Relaxed structures from a DFT study of S at the asymmetric 104° grain boundary (2 -3 5)/(-1 0 -1) in MnP-type NiSi

They can include metastable forms and reference structures, such as a clean host or a free molecule. Learned potentials proposed many of the starting structures, and made any amorphous part.

A form of the boundary (Ni162S8Si162), relaxed in r2SCAN:
332
Lattice="8.2657 0 0.0006 -1.4951 15.2944 -0.01 0.6116 8.0452 32.1395" pbc="T T T"
Si 4.161 1.323 0.103
Si 3.675 9.495 0.108
Ni 6.795 11.54 0.055
Ni 2.719 11.604 0.07
Ni 0.546 13.22 0.347
Ni 4.754 13.26 0.357
Si 0.651 10.832 0.603
Si -0.298 15.345 0.581
Si 0.916 8.183 0.681
Ni 1.059 5.83 1.113
Ni 5.136 5.771 1.092
Si 2.019 3.725 1.166
Si 6.108 9.516 1.159
Ni 7.112 7.435 1.291
Ni 3.018 7.501 1.346
Si 6.786 13.216 1.58
Si 7.454 2.454 1.675
Si 7.277 5.089 1.681
Ni 1.778 15.316 1.734
Ni 5.945 15.377 1.682
Si 3.955 11.938 2.073
Si 3.886 14.574 2.104
Ni 1.273 1.679 2.234
Ni 5.38 1.656 2.178
Si 4.429 3.782 2.206
Ni -0.097 9.498 2.338
Ni 4.064 9.588 2.35
Si 5.066 7.498 2.534
Ni 1.894 11.198 2.575
Si 0.903 13.314 2.634
Ni 6.055 11.211 2.672
Si 2.014 8.841 3.027
Si 2.286 6.203 3.137
Si 3.369 1.713 3.371
Ni 6.492 3.744 3.368
Ni 2.415 3.818 3.432
Si 7.524 7.505 3.561
Ni 0.247 5.404 3.723
Ni 4.4 5.479 3.714
Si -0.137 11.226 3.733
Ni 2.961 13.31 3.757
Ni -1.123 13.342 3.853
Si -1.209 15.73 3.872
Si 0.352 3.065 4.007
Ni 5.009 14.896 4.062
Ni 0.963 15.031 4.184
Si 5.24 9.853 4.37
Si 5.077 12.586 4.362
Si 5.771 1.743 4.516
Ni 1.253 7.538 4.84
Ni 5.472 7.562 4.773
Si 2.301 11.309 4.839
Si 6.439 5.407 4.902
Ni 3.177 9.158 5.01
Ni 7.41 9.223 5.012
Si 3.091 14.951 5.311
Si 3.723 4.133 5.505
Si 3.412 6.81 5.457
Ni 3.714 1.744 5.709
Ni 7.784 1.77 5.739
Si 0.017 13.764 5.835
Ni 0.153 11.427 5.914
Ni 1.614 3.428 5.96
Ni 5.836 3.452 6.008
Ni 4.307 11.263 6.004
Si 0.71 5.619 6.092
Si 0.139 16.35 6.067
Si 1.208 9.427 6.201
Ni 2.187 13.044 6.316
Ni 6.262 12.883 6.414
Si 7.136 7.484 6.499
S 6.47 10.734 6.669
Ni 2.787 5.438 7.218
Ni 6.921 5.402 7.182
Ni 4.977 6.97 7.234
Si 8.021 3.457 7.322
Ni -1.007 14.954 7.488
Si 4.208 12.906 7.571
Ni 3.182 14.99 7.562
S 5.23 15.967 7.621
Si 4.896 4.596 7.822
S 4.187 9.01 7.808
Si 1.461 11.478 7.775
S 0.069 8.583 8.028
Si 2.179 16.991 8.05
Si 1.051 13.946 8.179
Si 2.448 3.761 8.738
Si 6.762 13.091 8.794
Si 3.599 6.823 8.95
Si 5.663 10.231 8.88
Si -0.015 16.381 8.914
Si 7.85 5.197 9.307
Si 5.128 17.431 9.415
Ni 0.419 3.052 9.605
Ni 4.616 3.12 9.621
Ni 5.746 5.928 9.629
Ni 1.741 5.787 9.721
Si 2.669 11.194 9.742
Ni 4.743 12.183 9.705
Ni 0.503 12.263 9.726
Si 3.973 14.336 9.671
Ni 6.081 15.302 9.701
Si 1.236 8.008 9.779
Ni 3.241 8.998 9.823
Ni 1.917 15.299 9.78
Ni 7.368 9.167 9.9
Ni 2.563 3.817 11.128
Ni 6.75 3.901 11.074
Ni 8.042 6.828 11.072
Ni 2.657 13.077 11.132
Ni 6.749 13.133 11.131
Ni 4.031 16.187 11.089
Ni 3.886 6.894 11.185
Si 5.996 7.803 11.165
Ni 1.275 9.969 11.155
Ni 5.357 10.046 11.17
Ni -0.161 16.204 11.168
Si 4.662 4.765 11.306
Si 7.509 10.966 11.299
Si 0.6 14.021 11.301
Si 1.972 17.055 11.33
Si 0.494 3.004 11.907
Si 1.826 5.962 11.949
Si 6.035 15.267 11.934
Si 3.303 9.093 12.019
Si 4.682 12.186 11.979
Si 0.753 8.306 12.639
Si 7.684 5.258 12.68
Si 2.208 11.42 12.68
Si 3.586 14.511 12.671
Si 4.915 17.551 12.679
Si 3.516 3.474 13.284
Si 4.863 6.528 13.264
Si 6.278 9.605 13.27
Si -0.609 12.681 13.272
Si 0.74 15.745 13.302
Ni 5.638 4.359 13.44
Ni 6.973 7.419 13.409
Ni 0.135 10.498 13.447
Ni 1.454 4.358 13.517
Ni 2.786 7.416 13.488
Ni 4.23 10.535 13.529
Ni 1.505 13.579 13.454
Ni 5.607 13.62 13.503
Ni 2.858 16.628 13.471
Ni 6.94 16.66 13.513
Ni 4.963 8.333 14.841
Ni 3.608 5.269 14.86
Ni 7.687 5.288 14.931
Ni 0.777 8.348 14.908
Ni 2.17 11.433 14.942
Ni 6.357 11.413 14.865
Ni -0.533 14.474 14.881
Ni 3.543 14.503 14.942
Ni 0.802 17.515 14.889
Ni 4.88 17.541 14.94
Si 1.544 6.178 15.073
Si 2.902 9.247 15.053
Si 4.298 12.333 15.074
Si 5.67 15.381 15.095
Si 6.997 18.421 15.097
Si 5.635 4.384 15.702
Si 6.982 7.443 15.676
Si 0.099 10.503 15.707
Si 1.479 13.569 15.729
Si 2.825 16.631 15.735
Si 4.56 6.688 16.4
Si 5.905 9.75 16.406
Si 7.286 12.816 16.427
Si 1.75 18.935 16.433
Si 0.402 15.876 16.459
Si 0.388 4.898 17.037
Si 1.714 7.937 17.04
Si 3.087 10.986 17.061
Si 4.482 14.072 17.081
Si 5.84 17.141 17.062
Ni 2.504 5.778 17.194
Ni 6.582 5.804 17.246
Ni 3.842 8.816 17.193
Ni 5.215 11.886 17.192
Ni 6.608 14.971 17.227
Ni -0.303 18.03 17.204
Ni 7.917 8.845 17.253
Ni 1.028 11.906 17.27
Ni 2.421 14.986 17.294
Ni 3.776 18.05 17.275
Ni 0.444 6.659 18.622
Ni 1.777 9.699 18.632
Ni 3.154 12.784 18.606
Ni 4.599 15.903 18.647
Ni 5.93 18.961 18.617
Ni 4.527 6.691 18.664
Ni 5.879 9.739 18.68
Ni 7.25 12.821 18.688
Ni 0.412 15.9 18.726
Ni 1.747 18.959 18.695
Si 6.644 7.574 18.833
Si 7.994 10.638 18.863
Si 1.107 13.714 18.865
Si 2.521 16.791 18.87
Si 3.868 19.845 18.85
Si 2.469 5.768 19.455
Si 3.799 8.808 19.464
Si 5.177 11.899 19.454
Si 6.632 15.013 19.496
Si -0.3 18.061 19.455
Si 4.082 14.226 20.116
Si 1.349 8.052 20.2
Si 2.702 11.132 20.156
Si 5.559 17.357 20.185
Si 6.89 20.315 20.227
Si 5.412 6.263 20.805
Si 6.785 9.298 20.834
Si -0.125 12.353 20.835
Si 2.722 18.554 20.829
Ni 3.498 16.425 20.95
Ni 3.353 7.131 21.045
Ni 7.546 7.115 20.967
Ni 0.636 10.186 21.004
Ni 4.727 10.242 21.003
Ni 2.028 13.273 20.965
Ni 6.109 13.35 20.979
Si 1.389 15.516 20.97
Ni 4.821 19.502 21.007
Ni -0.658 16.491 21.062
Ni 0.635 19.418 21.06
Ni 0.016 14.151 22.235
Ni 4.143 14.321 22.311
Ni 1.304 8.017 22.434
Ni 5.467 8.02 22.355
Ni 2.641 11.135 22.43
Ni 6.882 11.056 22.408
Si 4.716 12.125 22.392
Si 6.149 15.311 22.356
Ni 5.644 17.531 22.413
Si 3.412 8.983 22.463
Ni 1.638 17.391 22.506
Ni 2.768 20.198 22.514
Ni 6.966 20.267 22.53
Si 2.256 5.887 22.719
Si -0.466 18.121 22.827
Si 7.399 6.938 23.221
Si 3.786 16.496 23.185
Si 0.623 10.228 23.34
Si 1.721 13.088 23.255
Si 4.936 19.558 23.397
Si 6.334 9.372 23.956
Si 5.205 6.328 24.085
S 7.315 14.736 24.107
S 3.198 14.308 24.327
Si 2.489 18.723 24.313
Si 5.924 11.84 24.36
S 2.154 7.352 24.514
Ni 4.202 8.329 24.572
Ni 8.391 8.365 24.647
Si 3.176 10.412 24.564
Si -0.637 19.862 24.812
Ni 2.407 16.349 24.901
Ni 4.597 17.881 24.916
Ni 0.464 17.917 24.953
S 0.915 12.585 25.465
Si 0.249 15.834 25.636
Ni 1.123 10.436 25.72
Ni 5.197 10.275 25.818
Si 6.177 13.892 25.934
Si 6.675 17.7 26.043
Si 7.246 6.968 26.068
Ni 3.078 12.056 26.131
Ni 1.549 19.866 26.127
Ni 7.232 11.892 26.221
Ni 5.771 19.891 26.174
Si 7.368 9.555 26.299
Ni -0.399 21.549 26.396
Ni 3.67 21.575 26.425
Si 3.662 19.186 26.63
Si 3.973 16.509 26.678
Si 4.294 8.368 26.824
Ni -0.025 14.096 27.122
Ni 4.207 14.16 27.125
Si 0.945 17.912 27.232
Si 5.084 12.01 27.296
Ni 6.132 15.781 27.295
Ni 1.912 15.757 27.362
Si 1.614 21.575 27.618
Si 2.308 10.733 27.773
Si 2.144 13.466 27.765
Ni 6.421 8.287 27.951
Ni 2.375 8.423 28.073
Si 7.032 20.254 28.128
Si 8.594 7.589 28.262
Ni 8.508 9.977 28.281
Ni 4.424 10.009 28.378
Si 7.521 12.093 28.402
Ni 2.985 17.84 28.421
Ni 7.137 17.914 28.412
Si -0.139 15.813 28.574
Ni 4.97 19.5 28.702
Ni 0.893 19.575 28.767
Si 4.016 21.606 28.764
Si 5.099 17.116 28.998
Si 5.37 14.478 29.108
Si 6.482 10.005 29.501
Ni 1.33 12.108 29.463
Ni 5.49 12.121 29.559
Si 2.318 15.821 29.601
Ni 3.32 13.731 29.785
Ni 7.482 13.821 29.797
Si 2.956 19.537 29.929
Ni 6.112 21.64 29.901
Si 3.499 8.745 30.031
Ni 2.005 21.662 29.957
Si 3.429 11.38 30.062
Ni 5.607 8.003 30.401
Ni 1.44 7.942 30.452
Si 0.108 18.23 30.454
Si -0.069 20.865 30.46
Si 0.598 10.103 30.555
Ni 4.367 15.817 30.788
Ni 0.273 15.884 30.844
Si 1.276 13.803 30.976
Ni 2.249 17.548 31.043
Ni 6.326 17.489 31.022
Si 5.366 19.594 30.969
Si 6.734 12.486 31.532
Si 6.469 15.136 31.454
Si 7.682 7.973 31.554
Ni 2.631 10.058 31.778
Ni 6.839 10.099 31.788
Si 3.71 13.824 32.026
Si 3.224 21.996 32.031
Ni 4.665 11.715 32.065
Ni 0.59 11.779 32.079

A form of the boundary (Ni162S8Si162), relaxed in r2SCAN:
332
Lattice="8.2657 0 0.0001 -1.4951 15.2944 -0.0156 0.5055 7.9595 31.8991" pbc="T T T"
Ni 6.811 11.544 0.025
Ni 2.711 11.613 0.039
Si 4.126 1.31 0.078
Si 3.687 9.505 0.129
Ni 0.578 13.211 0.359
Ni 4.774 13.252 0.371
Si 0.647 10.819 0.593
Si -0.309 15.337 0.551
Si 0.932 8.172 0.685
Ni 1.063 5.825 1.124
Ni 5.131 5.772 1.084
Si 6.163 9.501 1.13
Si 2.028 3.734 1.171
Ni 7.13 7.418 1.299
Ni 3.041 7.49 1.332
Si 6.82 13.218 1.567
Si 7.401 2.459 1.683
Si 7.269 5.08 1.71
Ni 1.76 15.291 1.711
Ni 5.922 15.355 1.715
Si 3.984 11.888 2.034
Ni 5.338 1.648 2.131
Ni 1.243 1.709 2.153
Si 4.445 3.781 2.23
Si 3.875 14.533 2.17
Ni -0.051 9.491 2.347
Ni 4.127 9.552 2.357
Si 5.092 7.475 2.544
Ni 1.891 11.179 2.539
Ni 6.133 11.209 2.604
Si 0.93 13.248 2.631
Si 2.058 8.821 3.04
Si 2.331 6.176 3.132
Si 3.315 1.645 3.349
Ni 6.502 3.755 3.447
Ni 2.429 3.78 3.453
Si 7.549 7.486 3.571
Ni 0.277 5.388 3.704
Ni 4.438 5.461 3.733
Ni 3.008 13.157 3.781
Ni -1.06 13.288 3.846
Si -1.165 15.692 3.765
Si -0.125 11.141 3.897
Si 0.37 3.036 4.013
Ni 0.96 14.887 4.177
Ni 5.053 14.865 4.218
Si 5.405 9.817 4.322
Si 5.149 12.497 4.279
Si 5.721 1.73 4.421
Ni 1.373 7.464 4.804
Ni 5.508 7.556 4.752
Si 2.283 11.119 4.764
Ni 3.374 9.099 4.923
Si 6.538 5.507 4.954
Ni 7.505 9.206 5.007
Si 2.985 14.773 5.295
Si 3.718 4.131 5.473
Si 3.509 6.851 5.538
Ni 3.68 1.622 5.685
Ni 7.757 1.696 5.707
Ni 4.301 11.212 5.914
Si 0.119 13.399 5.867
Si 0.074 16.113 5.94
Ni 1.682 3.263 6.021
Ni 5.848 3.424 5.992
Si 0.765 5.507 6.05
Ni 0.395 11.003 6.198
Ni 6.192 12.903 6.321
Ni 2.255 12.73 6.377
Si 6.367 10.569 6.494
S 0.82 8.659 6.572
Si 5.273 14.994 6.577
Ni 4.589 8.773 7.145
Si 2.595 9.993 7.09
Si 8.039 3.479 7.233
Ni 2.831 5.417 7.156
Ni 6.973 5.476 7.204
Si 4.167 17.051 7.407
Si 4.211 12.805 7.543
Ni -0.904 14.724 7.494
Ni 3.11 14.954 7.525
Si 4.876 4.539 7.839
S 6.357 7.567 7.887
Si 1.733 16.854 7.969
Si 1.148 13.676 8.124
Si -0.387 10.763 8.387
Si 3.811 6.982 8.516
Si 2.376 3.837 8.673
Si 5.432 10.159 8.768
Si 6.612 12.947 8.802
S -0.259 16.171 8.948
Si 8.034 5.136 9.246
Si 1.102 8.129 9.332
Si 2.417 11.326 9.276
Ni 3.18 9.123 9.356
S 5.07 17.25 9.443
Ni 0.371 2.926 9.463
Ni 4.439 2.89 9.479
Ni 1.858 6.024 9.494
Ni 5.875 6.006 9.46
Ni 7.3 8.964 9.642
Si 3.911 14.277 9.609
Ni 4.562 12.098 9.677
Ni 6.028 15.109 9.719
Ni 1.834 15.229 9.709
Ni 0.435 12.268 9.781
Ni 6.76 3.871 10.926
Ni -0.18 6.84 10.907
Ni 3.905 6.929 10.89
Ni 1.172 9.975 10.876
Ni 2.553 3.832 10.994
Ni 5.259 9.932 11.026
Si 4.657 4.752 11.053
Ni 2.559 13.013 11.055
Ni 6.642 13.016 11.121
Ni -0.217 16.108 11.128
Ni 3.969 16.099 11.059
Si 6.016 7.745 11.159
Si 7.377 10.829 11.245
Si 0.499 13.954 11.326
Si 1.892 17.006 11.286
Si 1.854 5.996 11.729
Si 3.166 9.052 11.681
Si 0.505 2.969 11.806
Si 4.569 12.088 11.913
Si 5.985 15.165 11.934
Si 7.684 5.24 12.501
Si 0.739 8.304 12.464
Si 2.091 11.322 12.538
Si 3.51 14.447 12.58
Si 4.902 17.533 12.585
Si 3.498 3.469 13.15
Si 4.802 6.498 13.072
Si 6.185 9.522 13.161
Si -0.673 12.595 13.235
Si 0.711 15.706 13.227
Ni 5.598 4.353 13.281
Ni 2.758 7.417 13.311
Ni 6.943 7.352 13.289
Ni 0.043 10.408 13.348
Ni 1.442 4.372 13.352
Ni 4.108 10.402 13.371
Ni 1.454 13.51 13.371
Ni 5.525 13.516 13.432
Ni 2.831 16.618 13.368
Ni 6.903 16.642 13.428
Ni 3.555 5.231 14.724
Ni 4.898 8.256 14.718
Ni 7.645 5.249 14.779
Ni 0.718 8.293 14.762
Ni 6.277 11.332 14.763
Ni 2.096 11.358 14.812
Ni -0.586 14.442 14.775
Ni 3.493 14.451 14.837
Ni 0.765 17.498 14.767
Ni 4.843 17.513 14.839
Si 1.497 6.147 14.924
Si 2.833 9.178 14.939
Si 4.216 12.247 14.95
Si 5.62 15.34 14.984
Si 6.969 18.403 14.977
Si 5.579 4.336 15.561
Si 6.92 7.374 15.556
Si 0.038 10.446 15.606
Si 1.436 13.537 15.62
Si 2.778 16.598 15.617
Si 4.498 6.623 16.275
Si 5.84 9.684 16.271
Si 7.238 12.775 16.285
Si 0.357 15.847 16.336
Si 1.697 18.886 16.331
Si 0.307 4.818 16.915
Si 1.657 7.881 16.907
Si 3.06 10.974 16.942
Si 4.443 14.044 16.953
Si 5.779 17.074 16.967
Ni 2.433 5.709 17.053
Ni 6.511 5.723 17.125
Ni 3.783 8.77 17.055
Ni 7.862 8.779 17.117
Ni 0.999 11.889 17.128
Ni 5.181 11.863 17.08
Ni 6.559 14.928 17.129
Ni -0.369 17.973 17.113
Ni 2.378 14.965 17.174
Ni 3.722 17.99 17.167
Ni 0.373 6.579 18.464
Ni 4.445 6.603 18.523
Ni 1.752 9.705 18.459
Ni 5.823 9.711 18.52
Ni 3.169 12.819 18.521
Ni 7.233 12.813 18.543
Ni 5.834 18.849 18.539
Ni 4.518 15.804 18.581
Ni 0.333 15.87 18.603
Ni 1.678 18.868 18.61
Si 6.565 7.515 18.665
Si 7.95 10.627 18.657
Si 1.091 13.699 18.73
Si 3.778 19.753 18.742
Si 2.475 16.723 18.82
Si 2.375 5.689 19.306
Si 3.766 8.775 19.312
Si 5.186 11.9 19.354
Si 6.537 14.918 19.428
Si -0.408 17.982 19.39
Si 1.292 8.056 19.958
Si 2.707 11.133 19.978
Si 6.771 20.252 20.086
Si 4.11 14.169 20.211
Si 5.422 17.226 20.162
Si 5.384 6.215 20.606
Si 6.778 9.268 20.566
Si -0.101 12.393 20.647
Si 1.26 15.477 20.733
Ni 3.307 7.122 20.833
Ni 7.493 7.114 20.764
Ni 0.634 10.206 20.771
Ni 4.717 10.208 20.837
Si 2.62 18.47 20.838
Ni 2.017 13.289 20.865
Ni 4.724 19.389 20.897
Ni 6.104 13.246 21.015
Ni 3.371 16.293 21.002
Ni 7.456 16.381 20.985
Ni 0.517 19.35 20.966
Ni 6.842 10.954 22.11
Ni 5.443 7.992 22.183
Ni 1.248 8.112 22.173
Ni 2.715 11.124 22.214
Ni -0.024 14.257 22.25
Si 3.365 8.944 22.283
S 2.206 5.972 22.449
Ni 1.402 17.215 22.431
Ni 5.418 17.197 22.398
Ni 2.838 20.331 22.413
Ni 6.906 20.295 22.429
Ni 4.096 14.098 22.536
Si 4.859 11.896 22.616
Si 6.175 15.092 22.56
Si -0.758 18.085 22.646
S 7.535 7.051 22.943
Si 0.664 10.274 23.089
Si 1.845 13.062 23.124
Si 4.9 19.384 23.219
Si 3.465 16.24 23.376
Si 7.664 12.458 23.504
Si 6.128 9.545 23.768
Si 5.543 6.368 23.923
S 0.919 15.655 24.004
Si 2.401 18.682 24.053
Si 3.066 10.416 24.349
Ni 4.166 8.268 24.366
Ni 8.18 8.498 24.398
Si 3.109 6.17 24.485
Ni 2.687 14.448 24.747
Ni 0.303 17.745 24.687
Ni 4.445 17.805 24.735
Si -0.763 19.742 24.658
Si 4.681 13.228 24.801
Si 2.004 8.227 25.315
S 6.456 14.563 25.32
Si 0.909 12.652 25.398
Ni 5.022 10.492 25.514
Ni 1.084 10.318 25.57
Ni 6.881 12.218 25.693
Si 6.511 17.714 25.842
Ni 1.429 19.797 25.9
Ni 5.594 19.958 25.871
Si 7.202 7.109 25.952
Si 7.158 9.822 26.025
Ni 2.975 12.009 25.978
Ni -0.481 21.526 26.185
Ni 3.596 21.599 26.207
Si 3.767 16.371 26.354
Si 3.558 19.09 26.419
Si 4.292 8.449 26.596
Ni -0.228 14.015 26.884
Si 0.739 17.715 26.938
Ni 3.902 14.123 26.968
Si 4.994 12.102 27.128
Ni 1.768 15.665 27.14
Ni 5.903 15.757 27.088
Si 1.556 21.492 27.471
Si 2.127 10.725 27.613
Si 1.871 13.405 27.569
Ni 6.316 8.335 27.714
Ni 2.223 8.357 27.674
Si 6.906 20.185 27.879
Ni 8.336 9.933 28.046
Si 7.401 12.08 27.995
Si 8.441 7.53 28.127
Ni 4.268 10.064 28.11
Ni 2.839 17.761 28.159
Ni 6.999 17.833 28.188
Si -0.272 15.736 28.321
Ni 4.847 19.441 28.438
Ni 0.775 19.466 28.445
Si 3.962 21.577 28.542
Si 4.945 17.046 28.76
Si 5.218 14.4 28.852
Si 6.346 9.973 29.261
Ni 1.144 12.013 29.287
Si 2.184 15.746 29.348
Ni 5.385 12.043 29.352
Ni 3.15 13.67 29.535
Ni 7.327 13.73 29.545
Si 3.402 8.688 29.722
Si 2.831 19.44 29.662
Ni 6.033 21.512 29.739
Ni 1.938 21.573 29.761
Si 3.293 11.333 29.857
Ni 1.354 7.866 30.176
Ni 5.517 7.931 30.181
Si 0.007 18.141 30.182
Si -0.125 20.762 30.208
Si 0.456 10.003 30.325
Ni 4.235 15.731 30.559
Ni 0.146 15.803 30.593
Si 5.248 19.487 30.721
Si 1.113 13.72 30.762
Ni 2.145 17.45 30.808
Ni 6.213 17.396 30.767
Si 6.344 15.049 31.207
Si 7.585 7.885 31.34
Si 6.629 12.403 31.298
Ni 2.502 9.97 31.521
Ni 6.698 10.011 31.532
Si 3.589 13.717 31.763
Si 3.15 21.912 31.813
Ni 4.565 11.608 31.852
Ni 0.465 11.677 31.867

The guest in the perfect crystal (Ni72SSi72), relaxed in r2SCAN:
145
Lattice="12.5625 0 0 3.4663 12.0748 0 0.1865 -5.8063 11.2966" pbc="T T T"
Si 12.684 1.277 0.334
Si 8.104 7.299 0.347
Si 10.764 9.29 0.332
Si 2.769 3.286 0.352
Si 5.449 5.28 0.356
Si 13.347 11.468 0.365
Si 5.364 -0.293 0.942
Si 8.124 1.723 0.888
Si 10.822 3.822 0.94
Ni 10.518 1.612 1.029
Si 13.489 5.74 0.97
Si 3.587 7.757 0.986
Si 6.254 9.753 0.96
Ni 11.038 11.465 1.03
Ni 13.097 3.493 1.132
Ni 3.206 5.489 1.146
Ni 5.87 7.493 1.144
Ni 8.52 9.503 1.132
Ni 1.447 -0.507 1.163
Ni 4.074 1.512 1.184
Ni 6.784 3.508 1.189
Ni 9.443 5.557 1.184
Ni 12.112 7.529 1.167
Ni 14.785 9.574 1.188
Ni 6.407 1.218 2.546
Ni 9.084 3.234 2.548
Ni 3.709 -0.808 2.563
Ni 9.027 0.528 2.585
Ni 12.722 1.298 2.607
Ni 2.785 3.285 2.619
Ni 5.44 5.286 2.618
Ni 11.774 5.271 2.564
Ni 14.443 7.229 2.572
Ni 8.101 7.283 2.618
Ni 4.566 9.248 2.572
Ni 10.739 9.26 2.607
S 10.352 -1.229 2.792
Si 2.416 1.018 2.783
Si 5.068 3.017 2.768
Si 7.722 5.017 2.77
Si 10.378 7.016 2.786
Si 12.553 -0.94 2.861
Si 12.936 8.811 2.862
Si 7.449 -0.699 3.396
Si 10.641 1.707 3.399
Si 13.111 3.509 3.396
Si 3.204 5.483 3.414
Si 5.873 7.488 3.414
Si 8.505 9.495 3.397
Si 5.205 -0.003 4.134
Si 7.932 1.974 4.136
Si 10.586 4.06 4.136
Si 3.373 8.038 4.133
Si 2.607 -2.05 4.152
Si 13.276 5.993 4.153
Si 3.402 2.46 4.746
Si 13.307 0.486 4.79
Si 6.047 4.468 4.75
Si 8.72 6.462 4.751
Si 11.362 8.482 4.794
Ni 0.389 -1.813 4.95
Ni 3.01 0.194 4.919
Ni 5.685 2.194 4.895
Ni 8.337 4.191 4.894
Ni 11.012 6.223 4.921
Ni 6.5 -1.835 5.035
Ni 11.998 2.314 5.034
Ni 2.04 4.252 4.979
Ni 4.694 6.272 4.973
Ni 13.668 8.191 4.953
Ni 7.377 8.265 4.981
Si 10.675 -1.645 5.101
Ni 9.25 0.239 5.056
Ni 8.827 -2.078 6.346
Ni 11.601 0.019 6.343
Ni 1.691 2.002 6.347
Ni 4.316 3.986 6.326
Ni 6.979 5.993 6.318
Ni 9.643 7.987 6.343
Ni 2.563 -2.003 6.406
Ni 5.221 0 6.404
Ni 7.899 2.017 6.389
Ni 10.581 4.048 6.403
Ni 13.245 6.049 6.41
Ni 15.908 8.069 6.391
Si 7.505 -0.249 6.535
Si 10.193 1.784 6.536
Si 5.63 7.803 6.541
Si 4.818 -2.275 6.579
Si 12.882 3.805 6.588
Si 2.968 5.794 6.55
Si 12.902 -1.777 7.202
Si 2.99 0.224 7.185
Si 5.649 2.223 7.162
Si 8.312 4.227 7.157
Si 10.992 6.248 7.19
Si 13.656 8.251 7.209
Si 7.688 -3.306 7.896
Si 10.376 -1.24 7.867
Si 13.091 0.77 7.914
Si 3.18 2.767 7.913
Si 5.82 4.759 7.886
Si 8.474 6.761 7.874
Si 3.177 -2.824 8.526
Si 5.852 -0.819 8.52
Si 8.522 1.192 8.51
Si 11.186 3.221 8.522
Si 13.859 5.24 8.536
Si 3.961 7.258 8.521
Ni 5.456 -3.088 8.678
Ni 11.712 -3.008 8.711
Ni 8.132 -1.07 8.665
Ni 1.842 -1.006 8.749
Ni 4.504 0.988 8.734
Ni 10.815 0.961 8.656
Ni 7.157 2.987 8.717
Ni 13.481 2.979 8.701
Ni 3.576 4.993 8.689
Ni 9.806 5.007 8.716
Ni 6.235 6.981 8.658
Ni 12.491 7.028 8.757
Ni 1.452 -3.284 10.079
Ni 7.688 -3.263 10.141
Ni 4.125 -1.292 10.097
Ni 10.37 -1.203 10.114
Ni 6.789 0.71 10.089
Ni 9.441 2.726 10.076
Ni 12.115 4.749 10.088
Ni 5.802 4.779 10.147
Ni 8.436 6.802 10.118
Ni 14.801 6.776 10.084
Ni 13.054 0.781 10.162
Ni 3.15 2.789 10.166
Si 9.993 -3.459 10.266
Si 12.657 -1.485 10.288
Si 2.781 0.52 10.314
Si 5.434 2.509 10.306
Si 8.084 4.522 10.284
Si 10.709 6.54 10.266
Si 2.762 -5.058 10.911
Si 5.438 -3.064 10.934
Si 8.124 -1.044 10.926
Si 10.783 0.978 10.91
Si 3.548 5.013 10.942
Si 13.457 3.012 10.951
